Relaxed structures from a DFT study of these cases:
- interstitial Cl in Al3Ni (Pnma)
- off-center Cl on Al's site in Al3Ni (Pnma)
- off-center Cl on Ni's site in Al3Ni (Pnma)

They can include metastable forms and reference structures, such as a clean host or a free molecule. Learned potentials proposed many of the starting structures, and made any amorphous part.

A periodic cell (Al144ClNi48), relaxed in r2SCAN:
193
Lattice="0 -14.6165 0 -13.161 -7.3082 0 0 -7.3082 -14.3095" pbc="T T T"
Ni -10.729 -20.088 -14.05
Ni -4.184 -20.083 -14.053
Cl -12.196 -14.569 -14.111
Ni -4.148 -12.78 -14.059
Ni -10.64 -27.349 -13.985
Al -6.641 -23.752 -13.91
Al -6.601 -16.442 -13.895
Al -0.069 -16.45 -13.921
Al -8.686 -25.969 -13.674
Al -8.758 -21.519 -13.666
Al -2.235 -21.463 -13.669
Al -2.168 -14.188 -13.662
Al -2.216 -11.381 -13.667
Al -0.215 -9.424 -13.743
Al -8.763 -18.703 -13.643
Al -2.269 -18.633 -13.612
Al -8.68 -14.226 -13.607
Al -12.04 -21.512 -12.582
Al -5.46 -21.517 -12.57
Al -5.457 -18.672 -12.576
Al -5.433 -14.206 -12.572
Al -5.443 -11.361 -12.585
Al -12.027 -25.932 -12.549
Al -11.976 -18.7 -12.496
Al -9.928 -23.77 -12.318
Al -9.923 -16.425 -12.252
Al -3.354 -16.393 -12.309
Al -3.366 -9.125 -12.322
Ni -7.434 -20.103 -12.19
Ni -0.881 -20.043 -12.168
Ni -7.387 -12.784 -12.186
Ni -0.847 -12.772 -12.194
Al -11.954 -13.946 -11.909
Ni -12.315 -23.736 -11.65
Ni -5.728 -9.132 -11.653
Ni -5.708 -16.444 -11.641
Al -9.792 -20.128 -11.5
Al -3.248 -20.102 -11.496
Ni -12.311 -16.456 -11.518
Al -3.224 -12.792 -11.51
Al -9.678 -12.697 -11.489
Al -7.706 -22.34 -11.28
Al -7.684 -17.866 -11.274
Al -1.152 -17.821 -11.265
Al -1.122 -15.008 -11.27
Al -1.144 -10.566 -11.255
Al -7.675 -10.546 -11.265
Al -1.164 -7.716 -11.292
Al -7.654 -15.037 -11.247
Al -11.011 -25.145 -10.158
Al -10.994 -22.338 -10.181
Al -4.415 -17.859 -10.188
Al -4.42 -15.015 -10.17
Al -4.419 -10.55 -10.187
Al -4.425 -7.716 -10.181
Al -10.965 -17.908 -10.141
Al -10.951 -15.199 -9.95
Al -13.099 -20.093 -9.927
Al -6.518 -20.115 -9.939
Al -6.51 -12.785 -9.929
Ni -9.018 -23.762 -9.809
Ni -8.971 -16.474 -9.774
Ni -2.448 -16.422 -9.798
Ni -2.449 -9.133 -9.805
Al -0.052 -5.383 -9.848
Ni -4.157 -20.096 -9.26
Ni -10.776 -12.839 -9.348
Ni -4.144 -12.783 -9.265
Ni -10.718 -20.115 -9.249
Al -6.613 -16.453 -9.123
Al -0.077 -16.44 -9.127
Al -0.098 -9.175 -9.104
Al -6.644 -9.125 -9.135
Al -8.74 -21.527 -8.894
Al -8.719 -18.708 -8.887
Al -2.218 -18.652 -8.87
Al -8.723 -14.205 -8.897
Al -2.168 -14.195 -8.893
Al -8.775 -11.399 -8.911
Al -2.184 -11.371 -8.88
Al -2.196 -6.899 -8.884
Al -12.04 -21.516 -7.792
Al -5.458 -21.515 -7.794
Al -12.031 -18.698 -7.768
Al -5.454 -18.683 -7.798
Al -5.455 -14.204 -7.792
Al -12.014 -11.376 -7.788
Al -5.445 -11.373 -7.798
Al -12.052 -14.177 -7.749
Al -9.93 -23.764 -7.568
Al -3.351 -9.129 -7.551
Al -9.905 -16.471 -7.52
Al -3.351 -16.421 -7.548
Ni -7.43 -20.108 -7.411
Ni -7.436 -12.791 -7.434
Ni -0.856 -12.785 -7.424
Ni -0.866 -5.471 -7.428
Ni -12.307 -23.753 -6.892
Ni -12.302 -16.438 -6.885
Ni -5.717 -16.445 -6.877
Ni -5.72 -9.136 -6.894
Al -9.804 -20.104 -6.758
Al -9.799 -12.805 -6.753
Al -3.23 -12.792 -6.752
Al -3.236 -5.484 -6.744
Al -7.681 -17.865 -6.512
Al -1.128 -17.853 -6.52
Al -7.696 -15.033 -6.508
Al -1.123 -15.021 -6.515
Al -7.685 -10.555 -6.55
Al -1.124 -10.543 -6.512
Al -7.7 -7.718 -6.513
Al -1.132 -7.716 -6.512
Al -10.987 -22.344 -5.427
Al -11.002 -17.854 -5.399
Al -4.413 -17.858 -5.412
Al -10.992 -15.036 -5.404
Al -4.415 -15.026 -5.408
Al -10.99 -10.57 -5.427
Al -4.417 -10.545 -5.417
Al -4.415 -7.719 -5.413
Al -13.106 -20.066 -5.187
Al -6.527 -20.121 -5.164
Al -13.103 -12.787 -5.179
Al -6.502 -12.819 -5.191
Ni -9.003 -9.159 -5.105
Ni -9.015 -16.455 -5.044
Ni -2.436 -16.435 -5.039
Ni -2.438 -9.13 -5.043
Ni -10.732 -20.091 -4.526
Ni -10.718 -12.806 -4.514
Ni -4.148 -12.782 -4.51
Ni -4.147 -5.48 -4.504
Al -0.056 -16.464 -4.422
Al -6.64 -16.441 -4.373
Al -6.645 -9.133 -4.385
Al -0.069 -9.123 -4.372
Al -8.73 -18.699 -4.168
Al -8.686 -11.435 -4.197
Al -8.794 -21.557 -4.082
Al -8.746 -14.225 -4.119
Al -2.174 -14.182 -4.143
Al -2.179 -11.37 -4.133
Al -2.166 -6.889 -4.126
Al -2.17 -4.062 -4.132
Al -12.078 -21.495 -3.088
Al -12.063 -18.67 -3.02
Al -5.465 -18.686 -3.039
Al -12.041 -14.189 -3.029
Al -5.458 -14.208 -3.034
Al -12.049 -11.401 -3.045
Al -5.471 -11.378 -3.045
Al -9.931 -9.42 -2.957
Al -5.463 -6.899 -3.036
Al -9.939 -16.462 -2.792
Al -3.374 -16.431 -2.807
Al -3.378 -9.105 -2.807
Ni -7.429 -12.811 -2.657
Ni -7.439 -5.492 -2.667
Ni -0.866 -12.773 -2.632
Ni -0.862 -5.465 -2.644
Ni -12.258 -9.15 -2.249
Ni -12.32 -16.42 -2.123
Ni -5.733 -16.448 -2.128
Ni -5.739 -9.14 -2.133
Al -9.817 -19.954 -2.031
Al -3.245 -12.79 -1.987
Al -9.801 -12.74 -1.991
Al -3.237 -5.476 -1.998
Al -7.701 -17.861 -1.758
Al -1.171 -15.046 -1.798
Al -1.194 -10.479 -1.794
Al -1.107 -3.205 -1.767
Al -7.708 -15.038 -1.743
Al -7.7 -10.582 -1.73
Al -7.693 -7.745 -1.733
Al -1.131 -7.689 -1.732
Al -10.453 -7.723 -1.145
Al -10.993 -15.016 -0.656
Al -4.436 -15.021 -0.655
Al -4.431 -10.543 -0.672
Al -4.42 -7.71 -0.656
Al -4.418 -3.229 -0.662
Al -10.999 -17.84 -0.641
Al -11.02 -10.497 -0.615
Al -6.542 -12.81 -0.399
Al -13.101 -12.727 -0.383
Al -0.07 -12.485 -0.381
Al -6.514 -5.492 -0.418
Ni -9.021 -16.447 -0.271
Ni -2.454 -9.11 -0.263
Ni -2.437 -1.796 -0.267
Ni -8.948 -9.177 -0.182

A periodic cell (Al143ClNi48), relaxed in r2SCAN:
192
Lattice="0 -14.6165 0 -13.161 -7.3082 0 0 -7.3082 -14.3095" pbc="T T T"
Ni -10.723 -27.406 -14.075
Ni -4.18 -20.098 -14.073
Ni -10.717 -20.098 -14.035
Ni -4.16 -12.789 -14.046
Al -6.646 -23.765 -13.909
Al -6.646 -16.431 -13.909
Al -0.042 -16.42 -13.926
Al -0.042 -9.159 -13.926
Al -8.757 -25.995 -13.655
Al -8.746 -21.519 -13.661
Al -2.208 -21.504 -13.732
Al -8.746 -18.677 -13.661
Al -2.208 -18.692 -13.732
Al -8.757 -14.2 -13.655
Al -2.173 -14.19 -13.676
Al -2.173 -11.389 -13.676
Al -12.007 -25.971 -12.6
Al -12.028 -21.519 -12.561
Al -5.507 -21.524 -12.601
Al -12.028 -18.676 -12.561
Al -5.507 -18.671 -12.601
Al -12.007 -14.224 -12.6
Al -5.465 -14.2 -12.564
Al -5.465 -11.379 -12.564
Al -3.405 -16.39 -12.368
Al -3.405 -9.189 -12.368
Al -9.935 -23.758 -12.321
Ni -0.893 -20.098 -12.312
Al -9.935 -16.438 -12.321
Ni -7.459 -20.098 -12.185
Ni -7.447 -12.789 -12.176
Ni -0.845 -12.789 -12.208
Ni -5.732 -16.436 -11.655
Ni -5.732 -9.143 -11.655
Ni -12.318 -23.773 -11.644
Al -3.349 -20.098 -11.631
Ni -12.318 -16.422 -11.644
Al -9.825 -20.098 -11.521
Al -9.829 -12.789 -11.492
Al -3.222 -12.789 -11.526
Al -1.189 -17.749 -11.447
Al -1.189 -7.83 -11.447
Al -7.71 -22.337 -11.274
Al -7.71 -17.859 -11.274
Al -7.71 -15.03 -11.275
Al -1.128 -15 -11.272
Al -1.128 -10.579 -11.272
Al -7.71 -10.549 -11.275
Al -10.97 -25.17 -10.15
Al -10.992 -22.344 -10.178
Al -10.992 -17.851 -10.178
Al -4.4 -17.874 -10.225
Al -10.97 -15.026 -10.15
Al -4.392 -15.04 -10.175
Al -4.392 -10.539 -10.175
Al -4.4 -7.705 -10.225
Cl -0.477 -5.481 -10.14
Al -13.104 -20.098 -9.939
Al -6.509 -20.098 -9.946
Al -6.512 -12.789 -9.936
Ni -9.004 -23.741 -9.798
Ni -9.004 -16.455 -9.798
Ni -2.405 -16.494 -9.805
Ni -2.405 -9.085 -9.805
Ni -10.73 -20.098 -9.266
Ni -4.122 -20.098 -9.3
Ni -4.129 -12.789 -9.275
Ni -10.639 -12.789 -9.188
Al -0.042 -16.47 -9.142
Al -6.623 -16.448 -9.14
Al -6.623 -9.13 -9.14
Al -0.042 -9.109 -9.142
Al -8.745 -21.507 -8.893
Al -8.745 -18.689 -8.893
Al -8.711 -14.226 -8.882
Al -2.151 -14.217 -8.891
Al -8.711 -11.353 -8.882
Al -2.151 -11.361 -8.891
Al -2.215 -18.676 -8.81
Al -2.215 -6.903 -8.81
Al -12.035 -21.518 -7.796
Al -5.437 -21.524 -7.817
Al -12.035 -18.677 -7.796
Al -5.437 -18.671 -7.817
Al -12.049 -14.183 -7.782
Al -5.452 -14.206 -7.805
Al -12.049 -11.396 -7.782
Al -5.452 -11.373 -7.805
Al -9.925 -23.751 -7.545
Al -9.925 -16.444 -7.545
Al -3.355 -16.418 -7.543
Al -3.355 -9.161 -7.543
Ni -7.416 -20.098 -7.431
Ni -7.427 -12.789 -7.419
Ni -0.848 -12.789 -7.42
Ni -0.903 -5.481 -7.201
Ni -12.294 -23.742 -6.867
Ni -12.294 -16.453 -6.867
Ni -5.721 -16.439 -6.882
Ni -5.721 -9.139 -6.882
Al -3.224 -12.789 -6.757
Al -9.799 -20.098 -6.749
Al -9.791 -12.789 -6.73
Al -3.263 -5.481 -6.716
Al -7.69 -17.861 -6.516
Al -1.093 -17.84 -6.491
Al -7.687 -15.034 -6.501
Al -1.111 -15.029 -6.507
Al -1.111 -10.55 -6.507
Al -7.687 -10.545 -6.501
Al -7.69 -7.718 -6.516
Al -1.093 -7.739 -6.491
Al -10.989 -22.333 -5.405
Al -10.989 -17.863 -5.405
Al -4.414 -17.859 -5.413
Al -10.996 -15.026 -5.405
Al -4.415 -15.028 -5.407
Al -10.996 -10.553 -5.405
Al -4.415 -10.551 -5.407
Al -4.414 -7.72 -5.413
Al -13.092 -20.098 -5.17
Al -6.517 -20.098 -5.176
Al -6.518 -12.789 -5.17
Al -13.069 -12.789 -5.086
Ni -9.015 -16.447 -5.039
Ni -2.43 -16.445 -5.035
Ni -9.015 -9.132 -5.039
Ni -2.43 -9.134 -5.035
Ni -10.721 -20.098 -4.5
Ni -10.706 -12.789 -4.475
Ni -4.141 -12.789 -4.503
Ni -4.153 -5.481 -4.478
Al -6.643 -16.447 -4.373
Al -0.053 -16.439 -4.351
Al -6.643 -9.132 -4.373
Al -0.053 -9.14 -4.351
Al -8.741 -21.513 -4.131
Al -8.741 -18.682 -4.131
Al -8.739 -14.211 -4.128
Al -2.164 -14.205 -4.133
Al -8.739 -11.368 -4.128
Al -2.164 -11.374 -4.133
Al -2.161 -6.884 -4.139
Al -2.161 -4.078 -4.139
Al -12.035 -21.508 -3.023
Al -12.035 -18.687 -3.023
Al -5.47 -18.685 -3.028
Al -12.028 -14.209 -3.004
Al -5.465 -14.204 -3.034
Al -12.028 -11.37 -3.004
Al -5.465 -11.375 -3.034
Al -5.47 -6.894 -3.028
Al -9.93 -16.442 -2.789
Al -3.353 -16.443 -2.791
Al -9.93 -9.137 -2.789
Al -3.353 -9.136 -2.791
Ni -7.44 -20.098 -2.653
Ni -7.44 -12.789 -2.66
Ni -0.857 -12.789 -2.66
Ni -0.853 -5.481 -2.635
Ni -12.303 -16.446 -2.103
Ni -5.728 -16.45 -2.13
Ni -12.303 -9.133 -2.103
Ni -5.728 -9.129 -2.13
Al -9.807 -20.098 -1.998
Al -9.805 -12.789 -1.977
Al -3.24 -12.789 -2.003
Al -3.234 -5.481 -1.984
Al -1.12 -15.035 -1.754
Al -1.12 -10.544 -1.754
Al -1.131 -7.721 -1.75
Al -1.131 -3.241 -1.75
Al -7.71 -17.864 -1.738
Al -7.702 -15.032 -1.739
Al -7.702 -10.547 -1.739
Al -7.71 -7.715 -1.738
Al -10.978 -17.858 -0.653
Al -4.439 -15.039 -0.656
Al -4.439 -10.54 -0.656
Al -10.978 -7.72 -0.653
Al -10.982 -15.028 -0.635
Al -10.982 -10.551 -0.635
Al -4.419 -7.717 -0.648
Al -4.419 -3.246 -0.648
Al -13.101 -20.098 -0.416
Al -13.087 -12.789 -0.394
Al -6.545 -12.789 -0.419
Al -6.531 -5.481 -0.401
Ni -9.011 -16.445 -0.266
Ni -9.011 -9.134 -0.266
Ni -2.434 -9.134 -0.263
Ni -2.434 -1.828 -0.263

A periodic cell (Al143ClNi48), relaxed in r2SCAN:
192
Lattice="0 -14.6165 0 -13.161 -7.3082 0 0 -7.3082 -14.3095" pbc="T T T"
Ni -10.682 -27.472 -14.113
Ni -10.717 -20.099 -14.043
Ni -4.141 -20.091 -14.041
Ni -4.14 -12.786 -14.049
Al -6.625 -23.749 -13.913
Al -6.643 -16.435 -13.915
Al -0.165 -16.346 -13.884
Al -0.057 -9.139 -13.904
Al -8.665 -26.017 -13.72
Al -8.707 -21.483 -13.689
Al -2.161 -21.51 -13.674
Al -8.744 -18.674 -13.666
Al -2.165 -18.669 -13.656
Al -8.716 -14.216 -13.684
Al -2.19 -14.199 -13.672
Al -2.159 -11.374 -13.669
Al -5.444 -21.505 -12.58
Al -12.039 -18.681 -12.575
Al -5.458 -18.672 -12.57
Al -12.033 -14.184 -12.57
Al -5.461 -14.196 -12.578
Al -5.45 -11.369 -12.582
Al -12.031 -21.477 -12.537
Al -9.817 -23.591 -12.285
Al -9.937 -16.411 -12.32
Al -3.368 -16.448 -12.334
Al -3.336 -9.135 -12.326
Cl -11.295 -25.529 -12.248
Ni -7.425 -20.08 -12.194
Ni -0.892 -20.117 -12.195
Ni -7.438 -12.775 -12.177
Ni -0.861 -12.792 -12.19
Ni -12.306 -16.448 -11.659
Ni -5.734 -16.436 -11.66
Ni -5.704 -9.128 -11.662
Ni -12.372 -23.653 -11.598
Al -9.795 -20.096 -11.52
Al -3.241 -20.1 -11.527
Al -3.236 -12.783 -11.522
Al -9.729 -12.981 -11.442
Al -7.712 -17.85 -11.277
Al -1.136 -17.862 -11.291
Al -7.683 -15.035 -11.274
Al -1.176 -15.009 -11.273
Al -1.124 -10.552 -11.28
Al -7.668 -10.53 -11.294
Al -1.111 -7.719 -11.284
Al -7.63 -22.296 -11.246
Al -10.995 -17.86 -10.186
Al -4.423 -17.853 -10.185
Al -4.422 -15.019 -10.191
Al -4.411 -10.552 -10.186
Al -4.419 -7.714 -10.184
Al -11.002 -22.312 -10.147
Al -11.042 -15.045 -10.144
Al -11.032 -25.08 -9.924
Al -13.108 -20.099 -9.932
Al -6.521 -20.07 -9.933
Al -13.107 -12.775 -9.941
Al -6.509 -12.787 -9.932
Ni -9.02 -23.747 -9.837
Ni -9.027 -16.436 -9.803
Ni -2.462 -16.438 -9.801
Ni -2.438 -9.133 -9.809
Ni -10.724 -20.092 -9.265
Ni -4.152 -20.092 -9.271
Ni -4.145 -12.786 -9.268
Ni -10.722 -12.786 -9.226
Al -6.651 -16.444 -9.128
Al -0.122 -16.424 -9.115
Al -6.639 -9.146 -9.131
Al -0.076 -9.146 -9.131
Al -8.736 -21.506 -8.894
Al -8.75 -18.674 -8.89
Al -2.185 -18.676 -8.889
Al -8.749 -14.22 -8.877
Al -2.186 -14.203 -8.877
Al -8.724 -11.381 -8.916
Al -2.168 -11.372 -8.892
Al -2.171 -6.894 -8.903
Al -12.038 -21.503 -7.778
Al -5.459 -21.512 -7.802
Al -12.04 -18.683 -7.793
Al -5.456 -18.676 -7.791
Al -12.053 -14.215 -7.784
Al -5.455 -14.206 -7.794
Al -5.451 -11.373 -7.796
Al -12.066 -11.432 -7.709
Al -3.352 -9.144 -7.56
Al -9.9 -23.734 -7.535
Al -9.934 -16.447 -7.545
Al -3.362 -16.44 -7.549
Ni -7.433 -20.093 -7.422
Ni -7.433 -12.792 -7.425
Ni -0.856 -12.792 -7.418
Ni -0.871 -5.488 -7.42
Ni -12.295 -23.767 -6.902
Ni -12.311 -16.446 -6.886
Ni -5.732 -16.441 -6.88
Ni -5.725 -9.137 -6.885
Al -3.239 -5.48 -6.758
Al -9.808 -20.1 -6.749
Al -9.804 -12.799 -6.744
Al -3.229 -12.783 -6.748
Al -7.709 -17.857 -6.509
Al -1.14 -17.857 -6.509
Al -7.703 -15.03 -6.502
Al -1.119 -15.036 -6.508
Al -7.697 -10.56 -6.509
Al -1.123 -10.555 -6.506
Al -7.692 -7.717 -6.514
Al -1.133 -7.729 -6.512
Al -11.007 -22.341 -5.403
Al -11.006 -17.863 -5.41
Al -4.412 -17.855 -5.412
Al -11.005 -15.036 -5.399
Al -4.413 -15.028 -5.408
Al -4.407 -10.55 -5.411
Al -10.996 -10.547 -5.387
Al -4.409 -7.723 -5.421
Al -13.103 -20.111 -5.17
Al -6.519 -20.089 -5.176
Al -13.107 -12.796 -5.161
Al -6.519 -12.793 -5.17
Ni -9.018 -9.14 -5.052
Ni -9.023 -16.448 -5.031
Ni -2.435 -16.443 -5.035
Ni -2.432 -9.139 -5.032
Ni -10.729 -20.106 -4.504
Ni -10.729 -12.796 -4.497
Ni -4.143 -12.789 -4.503
Ni -4.147 -5.482 -4.509
Al -6.64 -16.444 -4.369
Al -0.07 -16.449 -4.362
Al -6.643 -9.139 -4.375
Al -0.06 -9.139 -4.352
Al -8.739 -21.517 -4.148
Al -8.76 -18.684 -4.126
Al -8.749 -14.206 -4.125
Al -2.167 -14.206 -4.118
Al -8.747 -11.38 -4.126
Al -2.16 -11.378 -4.121
Al -2.171 -6.893 -4.138
Al -2.171 -4.067 -4.124
Al -12.037 -21.511 -3.006
Al -12.055 -18.687 -3.042
Al -5.447 -18.68 -3.033
Al -12.033 -14.216 -3.003
Al -5.45 -14.202 -3.027
Al -12.037 -11.389 -3.018
Al -5.457 -11.379 -3.032
Al -5.457 -6.898 -3.04
Al -9.94 -16.42 -2.788
Al -3.341 -16.443 -2.786
Al -9.93 -9.139 -2.795
Al -3.359 -9.143 -2.791
Ni -7.431 -20.095 -2.664
Ni -7.433 -12.793 -2.655
Ni -0.855 -5.487 -2.655
Ni -0.852 -12.795 -2.643
Ni -12.313 -16.456 -2.072
Ni -5.717 -16.44 -2.121
Ni -12.306 -9.151 -2.125
Ni -5.729 -9.14 -2.133
Al -9.797 -20.153 -2.017
Al -9.8 -12.8 -1.978
Al -3.225 -12.786 -1.98
Al -3.232 -5.482 -1.992
Al -7.692 -17.844 -1.763
Al -7.699 -7.728 -1.758
Al -1.145 -7.724 -1.77
Al -7.697 -15.03 -1.743
Al -1.109 -15.023 -1.731
Al -7.702 -10.554 -1.746
Al -1.127 -10.558 -1.724
Al -1.121 -3.247 -1.745
Al -10.922 -17.908 -0.721
Al -4.435 -7.714 -0.657
Al -4.403 -3.242 -0.653
Al -10.993 -15.063 -0.584
Al -4.404 -15.026 -0.646
Al -10.989 -10.555 -0.646
Al -4.422 -10.552 -0.65
Al -10.986 -7.755 -0.645
Al -13.069 -20.034 -0.352
Al -13.095 -12.816 -0.401
Al -6.506 -12.779 -0.41
Al -6.489 -5.486 -0.432
Ni -9.008 -9.144 -0.27
Ni -2.473 -9.123 -0.293
Ni -2.429 -1.83 -0.273
Ni -9.005 -16.447 -0.247

A periodic cell (Al144ClNi47), relaxed in r2SCAN:
192
Lattice="0 -14.6165 0 -13.161 -7.3082 0 0 -7.3082 -14.3095" pbc="T T T"
Ni -4.132 -12.789 -14.163
Ni -10.724 -20.098 -14.05
Ni -10.677 -27.406 -14.002
Ni -4.153 -20.098 -14.032
Al -6.647 -23.824 -13.908
Al -6.647 -16.371 -13.908
Al -0.054 -16.445 -13.918
Al -0.054 -9.134 -13.918
Al -8.715 -25.973 -13.681
Al -8.737 -21.505 -13.687
Al -2.164 -21.507 -13.665
Al -8.737 -18.69 -13.687
Al -2.164 -18.689 -13.665
Al -8.715 -14.222 -13.681
Al -2.184 -14.21 -13.641
Al -2.184 -11.369 -13.641
Al -5.052 -14.412 -12.687
Al -5.052 -11.167 -12.687
Al -12.054 -25.989 -12.574
Al -12.042 -21.51 -12.58
Al -5.473 -21.53 -12.571
Al -12.042 -18.685 -12.58
Al -5.473 -18.665 -12.571
Al -12.054 -14.207 -12.574
Al -9.978 -23.683 -12.364
Al -9.978 -16.512 -12.364
Al -3.302 -16.522 -12.282
Al -3.302 -9.057 -12.282
Ni -7.437 -20.098 -12.201
Ni -0.861 -20.098 -12.193
Ni -0.847 -12.789 -12.193
Cl -6.525 -12.789 -11.793
Ni -12.31 -23.75 -11.664
Ni -12.31 -16.446 -11.664
Ni -5.744 -16.423 -11.637
Al -9.83 -12.789 -11.551
Ni -5.744 -9.156 -11.637
Al -9.816 -20.098 -11.529
Al -3.248 -20.098 -11.526
Al -3.144 -12.789 -11.426
Al -7.719 -22.309 -11.265
Al -7.719 -17.887 -11.265
Al -1.107 -17.87 -11.264
Al -7.814 -15.16 -11.322
Al -1.113 -15.028 -11.263
Al -1.113 -10.55 -11.263
Al -7.814 -10.419 -11.322
Al -1.107 -7.709 -11.264
Al -11.012 -25.148 -10.182
Al -11.03 -22.321 -10.171
Al -11.03 -17.874 -10.171
Al -4.437 -17.856 -10.165
Al -11.012 -15.048 -10.182
Al -4.437 -7.723 -10.165
Al -4.392 -15.028 -10.149
Al -4.392 -10.551 -10.149
Al -13.102 -20.098 -9.934
Al -6.526 -20.098 -9.94
Al -13.103 -12.789 -9.943
Ni -9.057 -23.7 -9.778
Ni -9.057 -16.496 -9.778
Ni -2.434 -16.453 -9.8
Ni -2.434 -9.126 -9.8
Al -6.51 -12.789 -9.553
Ni -10.744 -20.098 -9.266
Ni -4.153 -20.098 -9.27
Ni -10.731 -12.789 -9.289
Ni -4.116 -12.789 -9.195
Al -6.661 -16.418 -9.142
Al -0.069 -16.449 -9.124
Al -6.661 -9.161 -9.142
Al -0.069 -9.13 -9.124
Al -8.768 -21.492 -8.892
Al -8.768 -18.703 -8.892
Al -2.174 -18.686 -8.895
Al -8.752 -14.211 -8.947
Al -2.144 -14.216 -8.868
Al -8.752 -11.368 -8.947
Al -2.144 -11.362 -8.868
Al -2.174 -6.893 -8.895
Al -12.044 -21.515 -7.791
Al -5.466 -21.507 -7.795
Al -12.044 -18.681 -7.791
Al -5.466 -18.688 -7.795
Al -12.045 -14.201 -7.806
Al -12.045 -11.378 -7.806
Al -5.375 -14.216 -7.683
Al -5.375 -11.363 -7.683
Al -9.948 -23.743 -7.553
Al -9.948 -16.452 -7.553
Al -3.34 -16.445 -7.545
Al -3.34 -9.134 -7.545
Ni -7.446 -20.098 -7.42
Ni -7.439 -12.789 -7.36
Ni -0.843 -12.789 -7.403
Ni -0.855 -5.481 -7.428
Ni -12.308 -23.756 -6.884
Ni -12.308 -16.439 -6.884
Ni -5.723 -16.446 -6.888
Ni -5.723 -9.133 -6.888
Al -9.82 -12.789 -6.778
Al -3.229 -5.481 -6.763
Al -9.821 -20.098 -6.748
Al -3.182 -12.789 -6.702
Al -1.12 -17.862 -6.518
Al -7.708 -17.85 -6.537
Al -7.707 -15.035 -6.532
Al -1.11 -15.029 -6.495
Al -7.707 -10.544 -6.532
Al -1.11 -10.55 -6.495
Al -7.708 -7.729 -6.537
Al -1.12 -7.717 -6.518
Al -11.012 -22.341 -5.409
Al -11.012 -17.855 -5.409
Al -4.403 -17.862 -5.429
Al -4.401 -15.051 -5.361
Al -10.999 -15.02 -5.422
Al -10.999 -10.559 -5.422
Al -4.401 -10.528 -5.361
Al -4.403 -7.716 -5.429
Al -13.095 -20.098 -5.162
Al -6.526 -20.098 -5.199
Al -13.099 -12.789 -5.178
Ni -9.023 -16.438 -5.059
Al -6.513 -12.789 -5.137
Ni -9.023 -9.141 -5.059
Ni -2.427 -16.445 -5.042
Ni -2.427 -9.133 -5.042
Ni -10.735 -20.098 -4.502
Ni -10.727 -12.789 -4.517
Ni -4.139 -12.789 -4.481
Ni -4.142 -5.481 -4.523
Al -0.058 -16.454 -4.363
Al -6.651 -16.442 -4.378
Al -6.651 -9.137 -4.378
Al -0.058 -9.125 -4.363
Al -8.766 -21.517 -4.175
Al -8.766 -18.678 -4.175
Al -8.748 -14.198 -4.146
Al -2.149 -14.197 -4.12
Al -8.748 -11.381 -4.146
Al -2.149 -11.382 -4.12
Al -2.159 -6.9 -4.14
Al -2.159 -4.062 -4.14
Al -5.481 -18.685 -3.076
Al -5.481 -6.894 -3.076
Al -12.038 -21.517 -3.026
Al -12.038 -18.678 -3.026
Al -12.04 -14.201 -3.035
Al -5.456 -14.205 -3.009
Al -12.04 -11.377 -3.035
Al -5.456 -11.373 -3.009
Ni -7.455 -20.098 -2.761
Al -9.942 -16.42 -2.806
Al -3.341 -16.391 -2.816
Al -9.942 -9.159 -2.806
Al -3.341 -9.188 -2.816
Ni -7.435 -12.789 -2.665
Ni -0.848 -5.481 -2.665
Ni -0.844 -12.789 -2.643
Ni -5.738 -16.456 -2.123
Ni -12.307 -16.444 -2.112
Ni -12.307 -9.135 -2.112
Ni -5.738 -9.123 -2.123
Al -3.228 -5.481 -2.071
Al -9.813 -20.098 -2.007
Al -9.81 -12.789 -1.997
Al -3.228 -12.789 -1.974
Al -7.734 -17.864 -1.786
Al -7.703 -15.025 -1.751
Al -7.703 -10.554 -1.751
Al -7.734 -7.715 -1.786
Al -1.12 -15.022 -1.735
Al -1.12 -10.557 -1.735
Al -1.134 -7.715 -1.738
Al -1.134 -3.247 -1.738
Al -4.32 -7.714 -0.805
Al -4.32 -3.248 -0.805
Al -11.004 -15.011 -0.658
Al -11.004 -10.568 -0.658
Al -10.975 -17.865 -0.647
Al -4.419 -15.038 -0.637
Al -4.419 -10.541 -0.637
Al -10.975 -7.714 -0.647
Al -6.49 -5.481 -0.57
Al -13.075 -20.098 -0.401
Al -13.105 -12.789 -0.408
Al -6.517 -12.789 -0.411
Ni -9.03 -16.42 -0.305
Ni -9.03 -9.158 -0.305
Ni -2.425 -9.146 -0.263
Ni -2.425 -1.817 -0.263
